Relaxed point defects in GeRaSi5N8 (Pmn21)

Each is one defect in a periodic cell, named by the atoms that it adds and removes. Nearby atoms may have rearranged, and its site needn't be the most stable one. Unless it was free, the lattice is the bulk crystal's, which may come from another functional.

B in place of one Si atom (BGe8N64Ra8Si39, charge -1), loosely relaxed in r2SCAN:
120
Lattice="0 7.0046 -9.2529 0 7.0046 9.2529 11.5474 7.0046 0" pbc="T T T"
Ge 0.003 6.847 -8.982
N 1.493 7.699 -7.795
Si 4.323 9.409 -7.553
N 2.881 9.978 -6.764
N 5.776 9.878 -6.698
N 8.656 12.816 -5.993
Ra 0 6.112 -5.914
Si 2.85 11.121 -5.451
Si 8.658 11.117 -5.493
Si 0.043 9.922 -4.878
Si 5.76 9.904 -4.919
N 4.327 10.89 -4.538
N 7.212 10.881 -4.533
N 10.105 10.864 -4.532
Ge 2.886 7.14 -4.369
N 1.443 10.915 -4.449
Ge 8.656 14.142 -4.365
N 5.764 8.409 -4.251
N 11.543 15.4 -4.269
N 1.39 6.297 -3.184
N 4.386 6.303 -3.181
N 4.382 13.315 -3.183
N 7.162 13.311 -3.175
N 10.16 13.299 -3.181
Si 0.002 7.372 -2.973
Si 5.775 7.372 -2.964
B 1.43 11.616 -2.967
Si 5.766 14.373 -2.965
Si 1.444 4.595 -2.936
Si 4.26 11.611 -2.936
Si 7.194 11.607 -2.935
Si 10.099 11.596 -2.935
N 5.741 11.041 -2.163
N 11.546 11.021 -2.157
N 0.097 11.088 -2.215
N 2.892 4.121 -2.076
N 8.649 11.129 -2.073
N 2.782 11.185 -2.131
N 0.01 1.159 -1.363
N 0.004 8.211 -1.39
N 5.775 8.194 -1.369
N 5.773 15.198 -1.365
Ra 2.879 7.918 -1.314
Ra 8.67 7.884 -1.283
Ra 8.67 14.905 -1.295
Si 0.005 2.863 -0.87
Si 0.031 9.941 -0.932
Si 5.761 9.899 -0.877
Si 2.84 11.148 -0.374
Si 2.886 4.107 -0.3
Si 8.661 11.113 -0.297
Si 8.676 18.13 -0.308
N 1.448 3.114 0.094
N 4.33 3.125 0.097
N 1.441 10.138 0.083
N 4.305 10.143 0.062
N 7.212 10.131 0.089
N 10.106 10.119 0.095
N 7.227 17.135 0.085
N 10.124 17.153 0.066
Ge 0.006 6.879 0.246
Ge 5.765 6.861 0.259
Ge 5.773 13.864 0.262
N 2.886 5.604 0.359
N 8.655 5.606 0.379
N 2.884 12.608 0.377
N 8.664 12.605 0.374
N 1.496 7.709 1.427
N 4.272 7.713 1.428
N 7.262 7.704 1.45
N 7.273 14.71 1.442
N 10.052 14.718 1.423
N 10.05 7.703 1.46
N 4.281 14.709 1.451
Si 1.444 2.399 1.702
Si 2.882 6.635 1.653
Si 8.655 6.641 1.666
Si 1.442 9.414 1.673
Si 4.319 9.422 1.664
Si 7.215 9.408 1.686
Si 10.113 9.406 1.707
Si 2.888 13.641 1.661
Si 8.668 13.647 1.656
Si 7.22 16.415 1.686
Si 10.114 16.422 1.666
N 5.767 9.885 2.545
N 2.883 9.977 2.467
N 8.658 9.983 2.469
N 8.668 16.989 2.457
N 0.01 2.882 2.572
N 0.001 9.873 2.555
N 2.876 5.806 3.241
Ra 0.016 6.078 3.336
N 2.89 12.816 3.258
N 8.666 12.825 3.252
Ra 5.779 13.128 3.342
Ra 5.74 6.117 3.355
Si 2.888 11.118 3.756
Si 8.673 11.126 3.762
Si 0.008 9.87 4.335
Si 5.777 9.897 4.325
N 1.443 10.879 4.717
N 4.335 10.882 4.718
N 7.219 10.892 4.713
N 10.113 10.885 4.717
Ge 2.809 7.094 4.921
Ge 8.682 14.151 4.889
N 0.042 8.384 5.019
N 5.802 8.413 5.006
N 1.378 6.181 6.049
N 7.169 13.316 6.071
N 10.145 13.318 6.063
Si 0.038 7.303 6.283
Si 4.337 11.606 6.317
Si 7.239 11.612 6.314
Si 10.167 11.613 6.311
N 5.787 11.04 7.095
N 8.69 11.143 7.174
Ra 2.883 7.856 7.971
Si 5.775 9.892 8.384

B in place of one Si atom (BGe8N64Ra8Si39, charge +1), loosely relaxed in r2SCAN:
120
Lattice="0 7.0046 -9.2529 0 7.0046 9.2529 11.5474 7.0046 0" pbc="T T T"
Ge 11.545 13.863 -8.992
N 1.496 7.68 -7.797
Si 4.333 9.409 -7.559
N 2.882 9.962 -6.769
N 5.79 9.855 -6.702
N 8.644 12.789 -6.023
Ra 11.545 13.06 -5.938
Si 2.867 11.109 -5.479
Si 8.652 11.1 -5.506
Si 5.769 9.89 -4.925
Si 11.546 16.847 -4.859
N 10.091 10.807 -4.551
N 1.425 10.858 -4.485
N 4.326 10.889 -4.54
N 7.213 10.873 -4.538
Ge 2.881 7.09 -4.406
Ge 8.662 14.095 -4.405
N 5.751 8.406 -4.241
N 11.546 15.397 -4.093
N 1.42 6.206 -3.289
N 10.123 13.21 -3.289
N 4.368 6.298 -3.169
N 4.383 13.316 -3.183
N 7.175 13.303 -3.169
Si 1.455 4.527 -2.965
Si 5.759 7.366 -2.96
Si 10.088 11.531 -2.965
Si 11.545 14.166 -2.992
Si 5.784 14.37 -2.959
Si 1.432 11.597 -2.882
Si 4.332 11.614 -2.942
Si 7.218 11.598 -2.936
N 5.769 11.036 -2.158
N 11.546 11.002 -2.162
N 2.888 4.088 -2.072
N 2.896 11.134 -2.069
N 8.656 11.092 -2.072
N 11.546 18.108 -1.983
Ra 2.8 8.016 -1.395
N 5.763 8.195 -1.357
N 11.545 8.168 -1.372
Ra 8.745 15.018 -1.399
N 5.78 15.2 -1.357
Ra 8.651 7.913 -1.284
N 11.546 14.637 -1.331
Si 5.766 9.901 -0.864
Si 11.545 9.857 -0.864
B 11.545 17.568 -0.598
Si 2.847 4.104 -0.301
Si 2.88 11.15 -0.309
Si 8.696 11.108 -0.302
Si 8.664 18.155 -0.308
N 1.431 3.092 0.108
N 4.33 3.176 0.113
N 4.298 10.121 0.084
N 10.111 10.097 0.108
N 7.213 10.179 0.113
N 1.312 10.29 0.087
N 7.245 17.126 0.084
N 10.231 17.294 0.086
Ge 5.75 6.87 0.233
Ge 5.793 13.874 0.232
N 2.644 5.621 0.331
N 8.619 5.636 0.343
Ge 0.001 7.176 0.349
N 2.926 12.64 0.343
N 8.899 12.626 0.331
N 4.232 7.682 1.417
N 7.249 7.707 1.431
N 1.467 7.763 1.418
N 4.295 14.712 1.431
N 7.313 14.687 1.416
N 10.079 14.766 1.417
N 10.048 7.679 1.455
Si 2.848 6.632 1.634
Si 8.697 13.635 1.634
Si 1.44 2.372 1.711
Si 8.64 6.639 1.652
Si 4.314 9.387 1.672
Si 7.21 9.409 1.694
Si 10.104 9.376 1.711
Si 1.41 9.507 1.654
Si 2.904 13.644 1.651
Si 7.23 16.391 1.672
Si 10.134 16.511 1.653
N 2.872 9.976 2.435
N 8.672 16.979 2.435
N 8.662 9.962 2.484
N 11.546 9.817 2.607
N 5.754 9.854 2.552
N 11.546 16.916 2.556
N 2.854 5.802 3.227
N 2.9 12.79 3.229
N 8.69 12.806 3.228
Ra 5.756 6.118 3.35
Ra 5.788 13.123 3.349
Ra 11.546 13.053 3.398
Si 2.892 11.101 3.747
Si 8.677 11.109 3.774
Si 5.774 9.89 4.328
Si 11.546 16.857 4.323
N 1.453 10.808 4.702
N 4.331 10.873 4.715
N 7.218 10.888 4.713
N 10.118 10.857 4.768
Ge 2.882 7.141 4.889
Ge 8.663 14.145 4.888
N 0 8.356 4.978
N 5.793 8.406 5.013
N 1.395 6.293 6.074
N 7.16 13.316 6.07
N 10.149 13.297 6.074
Si 4.326 11.598 6.317
Si 7.212 11.614 6.311
Si 11.545 14.352 6.29
Si 10.112 11.596 6.371
N 5.774 11.036 7.095
N 8.647 11.134 7.184
Ra 2.892 7.913 7.971
Si 5.777 9.901 8.389

B in place of one Si atom (BGe8N64Ra8Si39, charge +3), loosely relaxed in r2SCAN:
120
Lattice="0 7.0046 -9.2529 0 7.0046 9.2529 11.5474 7.0046 0" pbc="T T T"
N 1.516 7.643 -7.77
Si 4.34 9.401 -7.602
N 2.902 9.947 -6.771
N 5.78 9.873 -6.726
N 8.503 12.844 -5.992
Ra 11.545 13.395 -5.726
Si 2.864 11.132 -5.512
Si 8.6 11.142 -5.518
Si 5.706 9.872 -4.969
Si 0.015 9.911 -4.843
N 4.313 10.893 -4.556
N 10.079 10.93 -4.559
Ge 3.404 7.421 -4.523
N 7.191 10.765 -4.515
N 1.444 10.894 -4.526
Ge 8.195 14.359 -4.523
N 5.395 8.312 -4.366
N 0.081 8.486 -3.961
N 4.405 13.34 -3.253
N 4.378 6.29 -3.19
N 7.196 13.256 -3.188
Si 5.764 7.346 -2.995
Si 4.332 11.636 -2.964
Si 5.811 14.332 -2.992
Si 1.347 4.444 -2.862
Si 10.112 11.275 -2.885
Si 7.211 11.552 -2.948
Si 1.459 11.665 -2.948
N 10.631 13.001 -2.789
N 0.337 6.218 -2.725
B 0.165 7.974 -2.713
N 11.542 10.679 -2.176
N 5.76 11.049 -2.166
N 2.832 4.228 -2.054
N 8.648 11.057 -2.062
N 0.005 11.171 -2.141
N 2.896 11.18 -2.09
N 5.787 15.22 -1.452
N 5.783 8.221 -1.446
Ra 8.759 14.945 -1.386
N 0.004 1.035 -1.307
Ra 8.665 7.831 -1.27
Ra 2.873 7.881 -1.302
N 0.048 8.387 -1.349
Si 5.773 9.9 -0.881
Si 0.007 2.706 -0.782
Si 0.011 10.064 -0.826
Si 2.859 4.112 -0.257
Si 2.918 11.143 -0.314
Si 8.68 11.078 -0.266
Si 8.634 18.142 -0.316
N 1.444 3.071 0.136
N 4.324 3.138 0.06
N 4.325 10.112 0.075
N 7.212 10.139 0.099
N 10.107 10.055 0.137
N 1.464 10.214 0.107
N 7.221 17.118 0.059
N 10.096 17.213 0.096
Ge 5.769 6.873 0.222
Ge 0.031 6.951 0.248
Ge 5.805 13.887 0.195
N 2.964 12.632 0.342
N 8.745 12.608 0.314
Ge 0.012 13.732 0.322
N 2.841 5.608 0.39
N 8.581 5.615 0.356
N 4.259 7.713 1.428
N 7.234 7.698 1.431
N 1.491 7.76 1.432
N 4.321 14.712 1.412
N 7.304 14.698 1.4
N 10.079 14.75 1.405
N 10.038 7.631 1.492
Si 8.711 13.655 1.603
Si 1.456 2.333 1.73
Si 8.613 6.618 1.66
Si 2.856 6.669 1.652
Si 10.096 9.328 1.735
Si 4.317 9.413 1.689
Si 7.204 9.392 1.679
Si 1.451 9.467 1.686
Si 2.943 13.633 1.65
Si 7.229 16.399 1.657
Si 10.104 16.456 1.673
N 0 9.93 2.538
N 8.651 9.931 2.491
N 2.888 10.02 2.488
N 8.654 16.999 2.456
N 0.002 2.723 2.647
N 5.768 9.878 2.554
N 2.847 5.826 3.24
Ra 5.679 5.951 3.195
N 8.713 12.807 3.204
Ra 5.882 12.949 3.166
Ra 0.005 6.119 3.321
N 3.057 12.873 3.255
Si 8.692 11.119 3.743
Si 2.931 11.185 3.76
Si 0.006 9.95 4.281
Si 5.838 9.872 4.312
N 7.236 10.9 4.702
N 10.112 10.872 4.734
N 1.422 11.039 4.718
Ge 2.879 7.169 4.837
N 4.342 10.785 4.759
Ge 8.683 14.169 4.814
N 6.161 8.31 4.903
N 0.028 8.484 5.014
N 1.413 6.354 6.003
N 7.16 13.351 5.988
N 10.149 13.356 5.986
Si 0.008 7.389 6.267
Si 4.317 11.599 6.308
Si 7.214 11.646 6.288
Si 10.097 11.662 6.304
N 5.772 11.068 7.084
N 8.653 11.198 7.164
Ra 2.898 7.864 7.969
Si 5.779 9.901 8.354

B in place of one Si atom (BGe8N64Ra8Si39, atomic moments summing to 0.7 μB), relaxed in r2SCAN:
120
Lattice="0 7.0046 -9.2529 0 7.0046 9.2529 11.5474 7.0046 0" pbc="T T T"
Ge 0 6.876 -8.992
N 1.496 7.701 -7.803
Si 4.333 9.413 -7.565
N 2.885 9.978 -6.776
N 5.786 9.874 -6.707
N 8.65 12.796 -6.029
Ra -0.001 6.07 -5.934
Si 2.868 11.124 -5.483
Si 8.658 11.104 -5.521
Si -0.001 9.849 -4.87
Si 5.77 9.898 -4.931
N 10.095 10.815 -4.562
N 1.427 10.868 -4.491
N 4.327 10.894 -4.541
N 7.217 10.878 -4.548
Ge 2.875 7.099 -4.403
Ge 8.67 14.103 -4.404
N 5.756 8.412 -4.248
N 0 8.385 -4.136
N 1.419 6.218 -3.297
N 10.126 13.223 -3.298
N 4.369 6.302 -3.18
N 4.388 13.322 -3.185
N 7.177 13.307 -3.18
Si 1.456 4.54 -2.975
Si -0.001 7.198 -2.971
Si 5.755 7.372 -2.964
Si 10.09 11.544 -2.976
Si 5.792 14.377 -2.964
Si 1.43 11.604 -2.886
Si 4.332 11.621 -2.944
Si 7.22 11.603 -2.946
N -0.001 4.011 -2.173
N 5.772 11.039 -2.165
N 2.889 4.091 -2.083
N 2.896 11.145 -2.071
N 8.657 11.096 -2.084
N -0.001 11.105 -1.99
N -0.001 1.184 -1.371
Ra 2.772 8.008 -1.373
N 5.755 8.198 -1.367
Ra 8.774 15.013 -1.373
N 5.791 15.203 -1.367
N -0.001 7.687 -1.331
Ra 8.648 7.917 -1.284
Si -0.001 2.878 -0.867
Si 5.76 9.899 -0.873
B -0.001 10.544 -0.606
Si 2.876 4.116 -0.309
Si 8.671 11.12 -0.309
Si 2.868 11.153 -0.308
Si 8.678 18.157 -0.308
N 1.439 3.122 0.101
N 4.338 3.153 0.098
N 4.297 10.132 0.079
N 10.108 10.127 0.102
N 7.208 10.157 0.097
N 1.313 10.285 0.079
N 7.249 17.136 0.079
N 10.233 17.29 0.079
Ge 5.743 6.872 0.236
Ge 5.803 13.877 0.235
N 2.798 5.627 0.324
N 8.637 5.642 0.342
Ge 0 6.945 0.313
N 2.907 12.646 0.342
N 8.749 12.632 0.324
N 1.49 7.746 1.395
N 4.263 7.698 1.428
N 7.258 7.713 1.439
N 4.288 14.717 1.439
N 7.283 14.703 1.427
N 10.057 14.75 1.394
N 10.05 7.701 1.45
Si 2.867 6.649 1.625
Si 8.648 6.648 1.649
Si 1.41 9.462 1.633
Si 2.898 13.653 1.649
Si 8.68 13.653 1.625
Si 10.136 16.466 1.634
Si 1.441 2.395 1.702
Si 4.318 9.401 1.67
Si 7.213 9.413 1.688
Si 10.105 9.399 1.702
Si 7.229 16.405 1.669
N 2.87 9.98 2.424
N 8.676 16.985 2.424
N 0 9.885 2.543
N 5.761 9.874 2.546
N 8.662 9.979 2.477
N -0.001 2.839 2.595
N 2.862 5.813 3.231
N 2.896 12.797 3.224
N 8.684 12.818 3.231
Ra 5.763 6.122 3.342
Ra 5.783 13.127 3.342
Ra 0 6.082 3.359
Si 2.888 11.104 3.732
Si 8.678 11.124 3.77
Si -0.001 9.856 4.305
Si 5.776 9.898 4.322
N 1.451 10.816 4.691
N 4.329 10.877 4.705
N 7.22 10.894 4.712
N 10.12 10.868 4.762
Ge 2.88 7.145 4.882
Ge 8.667 14.15 4.882
N 0 8.37 4.984
N 5.791 8.413 5.005
N 1.396 6.302 6.078
N 7.159 13.323 6.068
N 10.15 13.307 6.078
Si 0 7.357 6.29
Si 4.326 11.603 6.307
Si 7.214 11.621 6.309
Si 10.116 11.604 6.367
N 5.774 11.04 7.088
N 8.65 11.145 7.181
Ra 2.898 7.917 7.97
Si 5.786 9.899 8.38

B in place of one Si atom (BGe8N64Ra8Si39, charge +2, atomic moments summing to 0.6 μB), loosely relaxed in r2SCAN:
120
Lattice="0 7.0046 -9.2529 0 7.0046 9.2529 11.5474 7.0046 0" pbc="T T T"
N 1.511 7.653 -7.769
Si 4.332 9.408 -7.605
N 2.897 9.96 -6.774
N 5.775 9.882 -6.731
N 8.51 12.844 -5.987
Ra 11.533 13.399 -5.66
Si 2.864 11.139 -5.508
Si 8.616 11.134 -5.506
Si 5.708 9.876 -4.972
Si 0.024 9.898 -4.825
N 4.316 10.898 -4.556
Ge 3.399 7.419 -4.529
N 7.187 10.774 -4.52
N 1.446 10.907 -4.528
N 10.075 10.915 -4.548
Ge 8.219 14.332 -4.528
N 5.418 8.312 -4.378
N 0.122 8.493 -3.946
N 4.387 6.298 -3.203
N 4.402 13.339 -3.24
N 7.184 13.259 -3.202
Si 5.771 7.351 -3.002
Si 4.332 11.635 -2.96
Si 5.805 14.339 -2.99
Si 1.314 4.549 -2.865
Si 10.115 11.365 -2.88
Si 7.215 11.554 -2.948
Si 1.456 11.661 -2.944
N 0.419 6.237 -2.777
N 10.606 13.048 -2.79
B 0.2 7.837 -2.736
N 11.539 10.715 -2.184
N 5.762 11.048 -2.167
N 2.816 4.269 -2.061
N 8.644 11.071 -2.061
N 0.006 11.153 -2.139
N 2.897 11.179 -2.086
N 5.784 8.223 -1.452
N 0.057 8.337 -1.354
Ra 8.787 14.901 -1.396
N 5.788 15.223 -1.449
N 0.003 1.053 -1.31
Ra 8.673 7.847 -1.268
Ra 2.87 7.88 -1.304
Si 5.771 9.899 -0.881
Si 0.003 2.732 -0.805
Si 0.016 10.013 -0.844
Si 2.852 4.123 -0.271
Si 2.909 11.14 -0.31
Si 8.673 11.085 -0.27
Si 8.643 18.133 -0.315
N 1.439 3.082 0.131
N 4.317 3.14 0.054
N 4.327 10.119 0.079
N 7.209 10.129 0.097
N 10.106 10.067 0.136
N 1.463 10.201 0.103
N 7.218 17.125 0.059
N 10.099 17.188 0.084
Ge 0.029 6.935 0.234
Ge 5.768 6.887 0.225
Ge 5.811 13.897 0.195
N 2.95 12.631 0.349
N 8.693 12.601 0.344
Ge 0.009 13.741 0.34
N 2.857 5.609 0.403
N 8.598 5.608 0.361
N 4.266 7.716 1.435
N 7.239 7.695 1.436
N 1.496 7.757 1.439
N 4.313 14.717 1.415
N 7.292 14.706 1.411
N 10.069 14.745 1.412
N 10.037 7.641 1.491
Si 8.701 13.66 1.613
Si 1.449 2.345 1.729
Si 8.623 6.616 1.661
Si 2.86 6.676 1.659
Si 10.099 9.338 1.734
Si 4.315 9.418 1.689
Si 7.208 9.392 1.681
Si 1.446 9.463 1.689
Si 2.933 13.639 1.653
Si 7.228 16.407 1.656
Si 10.106 16.45 1.674
N 8.652 9.939 2.493
N 2.886 10.026 2.486
N 11.546 16.929 2.544
N 8.654 17.007 2.45
N 0.001 2.738 2.65
N 5.769 9.878 2.554
N 2.854 5.835 3.248
Ra 5.674 5.959 3.208
N 8.711 12.815 3.22
Ra 5.885 12.938 3.169
Ra 0.003 6.108 3.321
N 3.055 12.88 3.259
Si 8.693 11.121 3.75
Si 2.914 11.186 3.768
Si 5.83 9.874 4.316
Si 0.002 9.951 4.299
N 7.233 10.901 4.705
N 10.111 10.865 4.74
N 1.419 11.045 4.721
Ge 2.871 7.174 4.845
N 4.339 10.796 4.757
Ge 8.692 14.168 4.821
N 6.126 8.312 4.902
N 0.043 8.468 5.003
N 1.417 6.351 6.019
N 7.165 13.352 5.996
N 10.154 13.353 5.999
Si 0.014 7.394 6.269
Si 4.307 11.609 6.309
Si 7.212 11.647 6.29
Si 10.102 11.657 6.307
N 5.765 11.073 7.082
N 8.652 11.197 7.165
Ra 2.889 7.87 7.98
Si 5.779 9.903 8.352
